Relaxed structures from a DFT study of the fcc Cu(111) / MnP-type PdSi(010) junction

They can include metastable forms and reference structures, such as a clean host or a free molecule. Learned potentials proposed many of the starting structures, and made any amorphous part.

The stack (Cu120Pd57Si57), relaxed in r2SCAN under constraints:
234
Lattice="11.0936 0 0 -5.4018 12.1586 0 0 0 34" pbc="T T F"
Cu 9.615 0.1 6.5
Cu 5.23 0.607 6.5
Cu 0.845 1.113 6.5
Cu 7.553 1.62 6.5
Cu 3.168 2.127 6.5
Cu 9.876 2.633 6.5
Cu 5.491 3.14 6.5
Cu 1.106 3.646 6.5
Cu 7.814 4.153 6.5
Cu 3.429 4.66 6.5
Cu -0.956 5.166 6.5
Cu 5.752 5.673 6.5
Cu 1.367 6.179 6.5
Cu 8.076 6.686 6.5
Cu 3.69 7.193 6.5
Cu -0.695 7.699 6.5
Cu 6.014 8.206 6.5
Cu 1.629 8.712 6.5
Cu -2.757 9.219 6.5
Cu 3.952 9.726 6.5
Cu -0.433 10.232 6.5
Cu 6.275 10.739 6.5
Cu 1.89 11.246 6.5
Cu -2.495 11.752 6.5
Cu 8.157 0.283 8.553
Cu 3.771 0.789 8.553
Cu 10.48 1.296 8.553
Cu 6.095 1.803 8.553
Cu 1.709 2.309 8.553
Cu 8.418 2.816 8.553
Cu 4.033 3.322 8.553
Cu -0.352 3.829 8.553
Cu 6.356 4.336 8.553
Cu 1.971 4.842 8.553
Cu 8.679 5.349 8.553
Cu 4.294 5.855 8.553
Cu -0.091 6.362 8.553
Cu 6.617 6.869 8.553
Cu 2.232 7.375 8.553
Cu -2.153 7.882 8.553
Cu 4.555 8.388 8.553
Cu 0.17 8.895 8.553
Cu 6.879 9.402 8.553
Cu 2.493 9.908 8.553
Cu -1.892 10.415 8.553
Cu 4.817 10.922 8.553
Cu 0.432 11.428 8.553
Cu -3.954 11.935 8.553
Cu 6.699 0.477 10.608
Cu 2.294 0.984 10.588
Cu 9.024 1.476 10.631
Cu 4.628 1.993 10.602
Cu 0.242 2.498 10.647
Cu 6.959 2.989 10.622
Cu 2.55 3.51 10.605
Cu 9.281 3.994 10.628
Cu 4.893 4.511 10.607
Cu 0.506 5.007 10.615
Cu 7.21 5.507 10.606
Cu 2.837 6.045 10.587
Cu -1.561 6.515 10.586
Cu 5.178 7.044 10.605
Cu 0.78 7.548 10.558
Cu 7.483 8.049 10.591
Cu 3.126 8.576 10.57
Cu -1.291 9.079 10.553
Cu 5.438 9.584 10.615
Cu 1.048 10.108 10.55
Cu -3.356 10.602 10.584
Cu 3.377 11.107 10.605
Cu -1.037 11.641 10.565
Cu 5.691 12.118 10.614
Cu -0.7 7.73 12.543
Cu 1.666 8.768 12.532
Cu -0.417 10.314 12.522
Cu 3.141 2.17 12.635
Cu 3.397 4.719 12.625
Cu 1.374 6.215 12.622
Cu 8.057 6.693 12.633
Cu 3.729 7.251 12.622
Cu -2.752 9.253 12.594
Cu 1.926 11.275 12.626
Cu -2.507 11.813 12.608
Cu 9.666 0.124 12.677
Cu 5.239 0.654 12.657
Cu 0.853 1.152 12.699
Cu 7.573 1.656 12.712
Cu 9.871 2.68 12.745
Cu 5.495 3.169 12.681
Cu 7.81 4.177 12.692
Cu -0.949 5.183 12.692
Cu 5.743 5.698 12.683
Cu 6.042 8.25 12.683
Cu 3.987 9.747 12.668
Cu 6.304 10.768 12.694
Cu 1.09 3.703 12.762
Cu 0.206 8.975 14.437
Cu -1.812 10.45 14.538
Cu 3.941 3.412 14.615
Cu -0.074 6.479 14.618
Cu 2.246 7.468 14.553
Cu -2.154 7.884 14.575
Cu 8.223 0.263 14.675
Cu 3.761 0.806 14.67
Cu -2.398 5.422 14.717
Cu 4.212 5.912 14.668
Cu 6.617 6.908 14.723
Cu 2.534 9.912 14.702
Cu 4.836 10.885 14.749
Cu 0.497 11.44 14.658
Cu 10.465 1.352 14.764
Cu 6.11 1.767 14.789
Cu 1.689 2.363 14.779
Cu 6.325 4.433 14.774
Cu 4.623 8.389 14.815
Cu -4.132 9.448 14.819
Cu -3.96 11.928 14.774
Cu 8.397 2.871 14.867
Cu 1.895 4.953 14.851
Cu -0.379 3.886 15.003
Si 1.361 8.718 16.444
Si 4.436 2.156 16.502
Si 6.803 3.049 16.638
Pd -1.045 8.895 16.631
Si -2.682 10.687 16.638
Si 3.477 4.493 16.701
Si 0.405 2.371 16.78
Si 9.072 4.435 16.818
Si 6.199 8.335 16.775
Si 3.344 10.69 16.77
Pd 10.669 0.039 17.025
Pd 2.309 0.871 17.039
Pd 5.381 6.014 16.994
Pd 2.569 6.713 16.999
Pd -2.995 6.772 17.006
Pd -0.484 11.941 17.046
Pd 7.814 0.816 17.105
Pd -0.256 6.103 17.106
Pd 5.139 3.665 18.54
Si 9.684 1.449 18.637
Si 1.49 5.328 18.594
Si 7.028 5.38 18.643
Si 4.283 7.505 18.564
Pd 2.424 9.122 18.628
Pd -3.181 9.167 18.593
Pd 5.155 9.81 18.573
Si 1.43 11.429 18.586
Si -4.107 11.463 18.646
Pd 2.32 3.064 18.729
Pd -0.415 3.752 18.652
Si -1.314 7.566 18.675
Si 4.111 1.355 18.79
Pd 7.922 3.092 18.79
Pd -0.339 9.879 19.009
Pd 5.24 6.058 20.349
Si 6.18 8.431 20.334
Pd 2.346 0.713 20.425
Pd 7.913 0.689 20.367
Si 0.551 2.337 20.392
Si 6.099 2.33 20.371
Si 3.412 4.443 20.374
Si 8.945 4.517 20.444
Pd -0.29 6.077 20.368
Pd 2.5 6.77 20.373
Pd 8.012 6.839 20.394
Si 0.715 8.363 20.419
Si -2.173 10.548 20.413
Si 3.437 10.519 20.363
Pd 5.262 12.148 20.38
Pd 5.139 0.027 20.526
Si 9.706 1.419 22.128
Pd 7.904 3.04 22.135
Pd -0.397 3.762 22.148
Pd 5.143 3.767 22.143
Si 1.453 5.38 22.118
Si 6.987 5.383 22.118
Si -1.296 7.491 22.128
Si 4.266 7.483 22.109
Pd 2.45 9.094 22.149
Pd -0.329 9.811 22.13
Pd 5.209 9.823 22.125
Si -4.053 11.434 22.145
Si 1.54 11.43 22.131
Si 4.168 1.459 22.187
Pd 2.358 3.046 22.151
Pd -3.122 9.112 22.173
Pd 2.384 0.711 23.875
Pd 7.931 0.711 23.875
Si 0.582 2.323 23.875
Si 6.129 2.323 23.875
Si 3.386 4.457 23.875
Si 8.933 4.457 23.875
Pd -0.324 6.068 23.875
Pd 5.223 6.068 23.875
Pd 2.456 6.79 23.875
Pd 8.003 6.79 23.875
Si 0.654 8.402 23.875
Si 6.201 8.402 23.875
Si -2.088 10.536 23.875
Si 3.458 10.536 23.875
Pd -0.252 12.147 23.875
Pd 5.295 12.147 23.875
Si 4.178 1.42 25.619
Si 9.725 1.42 25.619
Pd 2.376 3.032 25.619
Pd 7.923 3.032 25.619
Pd -0.39 3.754 25.619
Pd 5.157 3.754 25.619
Si 1.446 5.365 25.619
Si 6.993 5.365 25.619
Si -1.296 7.499 25.619
Si 4.251 7.499 25.619
Pd -3.098 9.111 25.619
Pd 2.448 9.111 25.619
Pd -0.318 9.834 25.619
Pd 5.229 9.834 25.619
Si -4.028 11.444 25.619
Si 1.519 11.444 25.619
Pd 2.384 0.711 27.363
Pd 7.931 0.711 27.363
Si 0.582 2.323 27.363
Si 6.129 2.323 27.363
Si 3.386 4.457 27.363
Si 8.933 4.457 27.363
Pd -0.324 6.068 27.363
Pd 5.223 6.068 27.363
Pd 2.456 6.79 27.363
Pd 8.003 6.79 27.363
Si 0.654 8.402 27.363
Si 6.201 8.402 27.363
Si -2.088 10.536 27.363
Si 3.458 10.536 27.363
Pd -0.252 12.147 27.363
Pd 5.295 12.147 27.363

The stack (Cu119Pd56Si56), relaxed in r2SCAN under constraints:
231
Lattice="11.0936 0 0 -5.4018 12.1586 0 0 0 34" pbc="T T F"
Cu 9.615 0.1 6.5
Cu 5.23 0.607 6.5
Cu 0.845 1.113 6.5
Cu 7.553 1.62 6.5
Cu 3.168 2.127 6.5
Cu 9.876 2.633 6.5
Cu 5.491 3.14 6.5
Cu 1.106 3.646 6.5
Cu 7.814 4.153 6.5
Cu 3.429 4.66 6.5
Cu -0.956 5.166 6.5
Cu 5.752 5.673 6.5
Cu 1.367 6.179 6.5
Cu 8.076 6.686 6.5
Cu 3.69 7.193 6.5
Cu -0.695 7.699 6.5
Cu 6.014 8.206 6.5
Cu 1.629 8.712 6.5
Cu -2.757 9.219 6.5
Cu 3.952 9.726 6.5
Cu -0.433 10.232 6.5
Cu 6.275 10.739 6.5
Cu 1.89 11.246 6.5
Cu -2.495 11.752 6.5
Cu 8.157 0.283 8.553
Cu 3.771 0.789 8.553
Cu 10.48 1.296 8.553
Cu 6.095 1.803 8.553
Cu 1.709 2.309 8.553
Cu 8.418 2.816 8.553
Cu 4.033 3.322 8.553
Cu -0.352 3.829 8.553
Cu 6.356 4.336 8.553
Cu 1.971 4.842 8.553
Cu 8.679 5.349 8.553
Cu 4.294 5.855 8.553
Cu -0.091 6.362 8.553
Cu 6.617 6.869 8.553
Cu 2.232 7.375 8.553
Cu -2.153 7.882 8.553
Cu 4.555 8.388 8.553
Cu 0.17 8.895 8.553
Cu 6.879 9.402 8.553
Cu 2.493 9.908 8.553
Cu -1.892 10.415 8.553
Cu 4.817 10.922 8.553
Cu 0.432 11.428 8.553
Cu -3.954 11.935 8.553
Cu 4.902 4.523 10.548
Cu 6.704 0.457 10.594
Cu 2.296 0.959 10.585
Cu 9.047 1.474 10.616
Cu 4.619 1.971 10.568
Cu 0.248 2.505 10.62
Cu 6.975 2.99 10.575
Cu 2.544 3.499 10.58
Cu 9.29 4.016 10.599
Cu 0.522 5.025 10.608
Cu 7.227 5.541 10.579
Cu 2.841 6.064 10.571
Cu -1.545 6.548 10.592
Cu 5.159 7.081 10.596
Cu 0.774 7.563 10.6
Cu 7.481 8.071 10.619
Cu 3.096 8.591 10.602
Cu -1.293 9.072 10.612
Cu 5.429 9.59 10.623
Cu 1.036 10.09 10.608
Cu -3.354 10.583 10.61
Cu 3.367 11.116 10.621
Cu -1.035 11.593 10.584
Cu 5.685 12.114 10.636
Cu 5.492 3.173 12.544
Cu 3.408 4.687 12.528
Cu 5.214 0.636 12.594
Cu 7.59 1.636 12.627
Cu 3.115 2.173 12.602
Cu 7.814 4.199 12.61
Cu -0.923 5.219 12.644
Cu 5.751 5.717 12.575
Cu 1.43 6.216 12.633
Cu -2.984 6.734 12.647
Cu -2.504 11.811 12.626
Cu 9.646 0.142 12.735
Cu 0.837 1.223 12.667
Cu -1.204 2.716 12.687
Cu 3.698 7.275 12.656
Cu -0.673 7.747 12.657
Cu 6.032 8.258 12.713
Cu 1.635 8.741 12.671
Cu -2.741 9.245 12.701
Cu 3.987 9.755 12.663
Cu -0.417 10.268 12.662
Cu -4.77 10.762 12.711
Cu 1.912 11.282 12.668
Cu 1.105 3.737 12.765
Cu 4.043 3.356 14.502
Cu 4.206 5.809 14.487
Cu 3.75 0.919 14.645
Cu 6.088 1.869 14.551
Cu 6.294 4.345 14.595
Cu 8.686 5.363 14.643
Cu 0.016 6.389 14.61
Cu 6.651 6.801 14.64
Cu 8.348 2.848 14.681
Cu 2.52 9.904 14.673
Cu -1.922 10.547 14.661
Cu 4.893 10.834 14.712
Cu 0.432 11.51 14.665
Cu -3.981 12.129 14.656
Cu 8.169 0.325 14.799
Cu 10.447 1.444 14.767
Cu 2.271 7.368 14.779
Cu -2.061 7.897 14.825
Cu 0.201 8.971 14.799
Cu 1.747 2.558 14.916
Cu -0.378 3.943 14.854
Cu 4.598 8.315 14.903
Cu 6.951 9.312 14.942
Pd 1.632 5.16 16.617
Si 0.738 7.495 16.647
Si 6.261 1.217 16.695
Si 0.742 1.311 16.678
Si 3.468 3.579 16.657
Si 9.052 3.662 16.707
Si 6.217 7.615 16.717
Si -2.051 9.484 16.689
Si 3.7 9.65 16.698
Pd 7.193 5.239 16.871
Pd -1.13 5.939 16.896
Pd 4.426 5.907 16.927
Pd 1.787 11.13 16.937
Pd -1.042 11.836 16.886
Pd 4.543 11.986 16.938
Pd -3.812 11.143 16.967
Si 2.659 0.522 18.422
Si 8.188 0.541 18.434
Pd 4.51 2.108 18.413
Pd 1.745 2.833 18.372
Pd 7.284 2.815 18.417
Si -0.036 4.444 18.364
Si 5.46 4.39 18.395
Si 2.647 6.535 18.382
Pd 10.053 2.166 18.463
Si -2.847 6.598 18.492
Pd -0.973 8.205 18.496
Pd 4.542 8.192 18.521
Pd 1.806 8.826 18.49
Pd -3.751 8.859 18.538
Si 0 10.454 18.477
Si 5.509 10.468 18.492
Si 0.713 1.427 20.161
Si 6.256 1.413 20.173
Si 3.504 3.508 20.164
Si 9.05 3.53 20.189
Pd 1.691 5.117 20.182
Pd 7.235 5.121 20.206
Pd -1.063 5.849 20.168
Pd 4.459 5.829 20.163
Si 0.791 7.442 20.208
Si 6.31 7.435 20.228
Si -1.955 9.631 20.219
Si 3.572 9.625 20.218
Pd -3.777 11.246 20.191
Pd 1.767 11.228 20.183
Pd -0.992 11.954 20.19
Pd 4.548 11.961 20.197
Si 2.635 0.491 21.925
Si 8.182 0.49 21.923
Pd 4.481 2.099 21.93
Pd 10.031 2.103 21.932
Pd 1.718 2.817 21.942
Pd 7.26 2.816 21.942
Si -0.096 4.43 21.919
Si 5.441 4.429 21.915
Si 2.711 6.548 21.917
Si -2.828 6.554 21.921
Pd -0.991 8.173 21.942
Pd 4.551 8.169 21.937
Pd -3.761 8.896 21.941
Pd 1.789 8.893 21.938
Si -0.015 10.517 21.921
Si 5.527 10.518 21.921
Si 0.694 1.392 23.668
Si 6.241 1.392 23.668
Si 3.499 3.526 23.668
Si 9.045 3.526 23.668
Pd 1.697 5.138 23.668
Pd 7.243 5.138 23.668
Pd -1.07 5.86 23.668
Pd 4.477 5.86 23.668
Si 0.767 7.471 23.668
Si 6.314 7.471 23.668
Si -1.976 9.605 23.668
Si 3.571 9.605 23.668
Pd -3.778 11.217 23.668
Pd 1.769 11.217 23.668
Pd -0.997 11.939 23.668
Pd 4.55 11.939 23.668
Si 2.634 0.483 25.412
Si 8.181 0.483 25.412
Pd 4.471 2.094 25.412
Pd 10.018 2.094 25.412
Pd 1.704 2.817 25.412
Pd 7.251 2.817 25.412
Si -0.098 4.428 25.412
Si 5.449 4.428 25.412
Si -2.84 6.563 25.412
Si 2.707 6.563 25.412
Pd -1.004 8.174 25.412
Pd 4.543 8.174 25.412
Pd -3.77 8.896 25.412
Pd 1.777 8.896 25.412
Si -0.025 10.508 25.412
Si 5.522 10.508 25.412
Si 0.694 1.392 27.156
Si 6.241 1.392 27.156
Si 3.499 3.526 27.156
Si 9.045 3.526 27.156
Pd 1.697 5.138 27.156
Pd 7.243 5.138 27.156
Pd -1.07 5.86 27.156
Pd 4.477 5.86 27.156
Si 0.767 7.471 27.156
Si 6.314 7.471 27.156
Si -1.976 9.605 27.156
Si 3.571 9.605 27.156
Pd -3.778 11.217 27.156
Pd 1.769 11.217 27.156
Pd -0.997 11.939 27.156
Pd 4.55 11.939 27.156

The stack (Cu119Pd57Si57), relaxed in r2SCAN under constraints:
233
Lattice="11.0936 0 0 -5.4018 12.1586 0 0 0 34" pbc="T T F"
Cu 9.615 0.1 6.5
Cu 5.23 0.607 6.5
Cu 0.845 1.113 6.5
Cu 7.553 1.62 6.5
Cu 3.168 2.127 6.5
Cu 9.876 2.633 6.5
Cu 5.491 3.14 6.5
Cu 1.106 3.646 6.5
Cu 7.814 4.153 6.5
Cu 3.429 4.66 6.5
Cu -0.956 5.166 6.5
Cu 5.752 5.673 6.5
Cu 1.367 6.179 6.5
Cu 8.076 6.686 6.5
Cu 3.69 7.193 6.5
Cu -0.695 7.699 6.5
Cu 6.014 8.206 6.5
Cu 1.629 8.712 6.5
Cu -2.757 9.219 6.5
Cu 3.952 9.726 6.5
Cu -0.433 10.232 6.5
Cu 6.275 10.739 6.5
Cu 1.89 11.246 6.5
Cu -2.495 11.752 6.5
Cu 8.157 0.283 8.553
Cu 3.771 0.789 8.553
Cu 10.48 1.296 8.553
Cu 6.095 1.803 8.553
Cu 1.709 2.309 8.553
Cu 8.418 2.816 8.553
Cu 4.033 3.322 8.553
Cu -0.352 3.829 8.553
Cu 6.356 4.336 8.553
Cu 1.971 4.842 8.553
Cu 8.679 5.349 8.553
Cu 4.294 5.855 8.553
Cu -0.091 6.362 8.553
Cu 6.617 6.869 8.553
Cu 2.232 7.375 8.553
Cu -2.153 7.882 8.553
Cu 4.555 8.388 8.553
Cu 0.17 8.895 8.553
Cu 6.879 9.402 8.553
Cu 2.493 9.908 8.553
Cu -1.892 10.415 8.553
Cu 4.817 10.922 8.553
Cu 0.432 11.428 8.553
Cu -3.954 11.935 8.553
Cu 6.699 0.48 10.588
Cu 2.302 0.978 10.582
Cu 9.026 1.478 10.617
Cu 4.63 2.002 10.589
Cu 0.244 2.493 10.644
Cu 6.964 3.006 10.621
Cu 2.548 3.512 10.597
Cu 9.283 4.002 10.636
Cu 4.894 4.524 10.608
Cu 0.502 5.007 10.625
Cu 7.214 5.523 10.624
Cu 2.823 6.046 10.587
Cu -1.563 6.522 10.621
Cu 5.16 7.045 10.613
Cu 0.762 7.546 10.579
Cu 7.483 8.049 10.622
Cu 3.102 8.57 10.574
Cu -1.297 9.072 10.583
Cu 5.434 9.572 10.602
Cu 1.038 10.1 10.551
Cu -3.352 10.582 10.587
Cu 3.376 11.105 10.585
Cu -1.033 11.631 10.558
Cu 5.701 12.11 10.605
Cu -0.42 10.306 12.549
Cu 9.674 0.114 12.639
Cu 5.224 0.657 12.611
Cu 3.14 2.177 12.615
Cu 3.388 4.72 12.615
Cu 1.36 6.223 12.648
Cu 3.689 7.254 12.638
Cu -0.724 7.752 12.619
Cu 1.629 8.769 12.562
Cu 3.975 9.735 12.617
Cu 1.922 11.279 12.584
Cu -2.51 11.788 12.585
Cu 0.87 1.141 12.691
Cu 7.562 1.658 12.676
Cu 9.871 2.668 12.73
Cu 5.501 3.187 12.665
Cu 7.822 4.208 12.714
Cu -0.945 5.193 12.726
Cu 5.743 5.704 12.701
Cu 8.076 6.73 12.709
Cu 6.035 8.236 12.693
Cu -2.742 9.229 12.673
Cu 6.307 10.726 12.674
Cu 1.084 3.685 12.754
Cu 0.215 9.049 14.538
Cu 8.24 0.259 14.619
Cu 3.712 0.803 14.605
Cu 3.96 3.412 14.599
Cu 2.208 7.511 14.631
Cu 2.531 9.917 14.632
Cu -1.803 10.493 14.564
Cu 0.529 11.479 14.618
Cu 10.474 1.3 14.734
Cu 6.052 1.766 14.714
Cu 4.15 5.914 14.656
Cu -0.089 6.536 14.651
Cu 6.598 6.879 14.739
Cu 4.832 10.848 14.682
Cu -3.981 11.864 14.713
Cu 1.687 2.361 14.82
Cu 8.356 2.821 14.805
Cu 6.333 4.424 14.809
Cu 1.84 4.921 14.812
Cu -2.365 5.503 14.753
Cu 4.602 8.397 14.782
Cu -4.086 9.361 14.87
Cu -0.432 3.828 14.988
Pd -1.676 8.376 16.127
Si 4.335 2.051 16.468
Si 6.73 2.878 16.609
Si 0.675 8.115 16.613
Si 3.24 4.271 16.703
Si 6.048 8.113 16.743
Si -2.627 10.481 16.713
Si 3.293 10.506 16.722
Si 0.31 2.218 16.764
Si 8.878 4.186 16.756
Pd -0.585 11.852 16.945
Pd 7.65 0.593 17.038
Pd 2.185 0.665 16.989
Pd 5.137 5.8 17.01
Pd 2.361 6.482 17.007
Pd 5.152 12.043 16.977
Pd -0.451 5.831 17.057
Pd 7.83 6.437 17.098
Si 4.082 7.303 18.541
Pd 2.23 8.909 18.476
Pd 4.979 9.607 18.489
Si 1.262 11.186 18.478
Si 9.491 1.212 18.601
Pd -0.63 3.51 18.63
Pd 4.933 3.453 18.557
Si 1.261 5.099 18.601
Si -1.52 7.313 18.58
Pd -3.367 8.915 18.556
Pd -0.535 9.561 18.564
Si -4.26 11.234 18.563
Si 3.926 1.159 18.736
Pd 2.117 2.844 18.68
Si 6.772 5.084 18.684
Pd 7.713 2.819 18.804
Pd 7.713 0.414 20.321
Si 5.895 2.044 20.33
Si 0.357 2.077 20.349
Si 3.192 4.231 20.34
Pd 5.017 5.837 20.337
Pd -0.505 5.86 20.327
Pd 2.267 6.573 20.31
Pd 7.804 6.596 20.341
Si 0.463 8.198 20.276
Si 5.977 8.201 20.278
Si -2.298 10.264 20.302
Si 3.24 10.262 20.272
Pd 5.075 11.897 20.317
Pd 2.165 0.459 20.367
Si 8.745 4.282 20.407
Pd -0.457 11.859 20.363
Si 3.972 1.175 22.08
Si 9.508 1.166 22.061
Pd 2.164 2.8 22.088
Pd 7.706 2.79 22.078
Pd -0.596 3.519 22.091
Pd 4.941 3.505 22.088
Si 1.247 5.145 22.053
Si 6.783 5.137 22.064
Si -1.497 7.268 22.069
Si 4.039 7.262 22.067
Pd -3.315 8.88 22.086
Pd 2.235 8.872 22.06
Pd -0.53 9.579 22.083
Pd 5.008 9.583 22.063
Si -4.247 11.189 22.076
Si 1.321 11.187 22.067
Pd 2.181 0.469 23.81
Pd 7.728 0.469 23.81
Si 0.379 2.08 23.81
Si 5.926 2.08 23.81
Si 3.183 4.214 23.81
Si 8.73 4.214 23.81
Pd -0.527 5.825 23.81
Pd 5.02 5.825 23.81
Pd 2.254 6.548 23.81
Pd 7.8 6.548 23.81
Si 0.451 8.159 23.81
Si 5.998 8.159 23.81
Si -2.291 10.294 23.81
Si 3.256 10.294 23.81
Pd -0.454 11.905 23.81
Pd 5.092 11.905 23.81
Si 3.975 1.178 25.554
Si 9.522 1.178 25.554
Pd 2.173 2.789 25.554
Pd 7.72 2.789 25.554
Pd -0.593 3.512 25.554
Pd 4.954 3.512 25.554
Si 1.244 5.123 25.554
Si 6.79 5.123 25.554
Si -1.499 7.257 25.554
Si 4.048 7.257 25.554
Pd -3.301 8.869 25.554
Pd 2.246 8.869 25.554
Pd -0.521 9.591 25.554
Pd 5.026 9.591 25.554
Si -4.231 11.202 25.554
Si 1.316 11.202 25.554
Pd 2.181 0.469 27.298
Pd 7.728 0.469 27.298
Si 0.379 2.08 27.298
Si 5.926 2.08 27.298
Si 3.183 4.214 27.298
Si 8.73 4.214 27.298
Pd -0.527 5.825 27.298
Pd 5.02 5.825 27.298
Pd 2.254 6.548 27.298
Pd 7.8 6.548 27.298
Si 0.451 8.159 27.298
Si 5.998 8.159 27.298
Si -2.291 10.294 27.298
Si 3.256 10.294 27.298
Pd -0.454 11.905 27.298
Pd 5.092 11.905 27.298

One of the parted halves (Cu120), relaxed in r2SCAN with the first 48 atoms held:
120
Lattice="11.0936 0 0 -5.4018 12.1586 0 0 0 34" pbc="T T F"
Cu 9.615 0.1 6.5
Cu 5.23 0.607 6.5
Cu 0.845 1.113 6.5
Cu 7.553 1.62 6.5
Cu 3.168 2.127 6.5
Cu 9.876 2.633 6.5
Cu 5.491 3.14 6.5
Cu 1.106 3.646 6.5
Cu 7.814 4.153 6.5
Cu 3.429 4.66 6.5
Cu -0.956 5.166 6.5
Cu 5.752 5.673 6.5
Cu 1.367 6.179 6.5
Cu 8.076 6.686 6.5
Cu 3.69 7.193 6.5
Cu -0.695 7.699 6.5
Cu 6.014 8.206 6.5
Cu 1.629 8.712 6.5
Cu -2.757 9.219 6.5
Cu 3.952 9.726 6.5
Cu -0.433 10.232 6.5
Cu 6.275 10.739 6.5
Cu 1.89 11.246 6.5
Cu -2.495 11.752 6.5
Cu 8.157 0.283 8.553
Cu 3.771 0.789 8.553
Cu 10.48 1.296 8.553
Cu 6.095 1.803 8.553
Cu 1.709 2.309 8.553
Cu 8.418 2.816 8.553
Cu 4.033 3.322 8.553
Cu -0.352 3.829 8.553
Cu 6.356 4.336 8.553
Cu 1.971 4.842 8.553
Cu 8.679 5.349 8.553
Cu 4.294 5.855 8.553
Cu -0.091 6.362 8.553
Cu 6.617 6.869 8.553
Cu 2.232 7.375 8.553
Cu -2.153 7.882 8.553
Cu 4.555 8.388 8.553
Cu 0.17 8.895 8.553
Cu 6.879 9.402 8.553
Cu 2.493 9.908 8.553
Cu -1.892 10.415 8.553
Cu 4.817 10.922 8.553
Cu 0.432 11.428 8.553
Cu -3.954 11.935 8.553
Cu 6.693 0.468 10.598
Cu 2.308 0.974 10.598
Cu 9.016 1.481 10.598
Cu 4.631 1.987 10.598
Cu 0.246 2.494 10.598
Cu 6.954 3 10.598
Cu 2.569 3.508 10.598
Cu 9.277 4.014 10.598
Cu 4.893 4.52 10.598
Cu 0.507 5.027 10.598
Cu 7.216 5.534 10.598
Cu 2.83 6.04 10.598
Cu -1.555 6.547 10.597
Cu 5.154 7.053 10.597
Cu 0.768 7.56 10.598
Cu 7.477 8.067 10.598
Cu 3.092 8.573 10.598
Cu -1.293 9.08 10.598
Cu 5.415 9.587 10.598
Cu 1.03 10.093 10.598
Cu -3.356 10.6 10.598
Cu 3.353 11.106 10.598
Cu -1.032 11.613 10.598
Cu 5.676 12.119 10.598
Cu 9.614 0.146 12.643
Cu 5.229 0.652 12.643
Cu 0.844 1.158 12.643
Cu 7.552 1.666 12.643
Cu 3.167 2.172 12.643
Cu 9.875 2.679 12.643
Cu 5.49 3.185 12.643
Cu 1.105 3.692 12.643
Cu 7.814 4.198 12.643
Cu 3.428 4.705 12.644
Cu -0.956 5.212 12.643
Cu 5.752 5.718 12.644
Cu 1.367 6.225 12.643
Cu 8.075 6.731 12.643
Cu 3.69 7.238 12.643
Cu -0.695 7.744 12.643
Cu 6.013 8.251 12.643
Cu 1.628 8.758 12.643
Cu -2.757 9.265 12.643
Cu 3.952 9.771 12.643
Cu -0.434 10.278 12.644
Cu 6.274 10.785 12.644
Cu 1.889 11.291 12.643
Cu -2.496 11.797 12.643
Cu 8.157 0.333 14.672
Cu 3.771 0.84 14.672
Cu 10.48 1.346 14.672
Cu 6.095 1.853 14.672
Cu 1.71 2.359 14.672
Cu 8.419 2.866 14.672
Cu 4.033 3.373 14.672
Cu -0.352 3.88 14.672
Cu 6.357 4.386 14.672
Cu 1.971 4.893 14.672
Cu 8.68 5.399 14.672
Cu 4.295 5.906 14.672
Cu -0.091 6.412 14.672
Cu 6.618 6.919 14.672
Cu 2.233 7.426 14.672
Cu -2.152 7.932 14.672
Cu 4.556 8.439 14.672
Cu 0.171 8.946 14.672
Cu 6.879 9.452 14.672
Cu 2.493 9.959 14.672
Cu -1.891 10.465 14.672
Cu 4.817 10.972 14.672
Cu 0.432 11.478 14.672
Cu -3.953 11.985 14.672
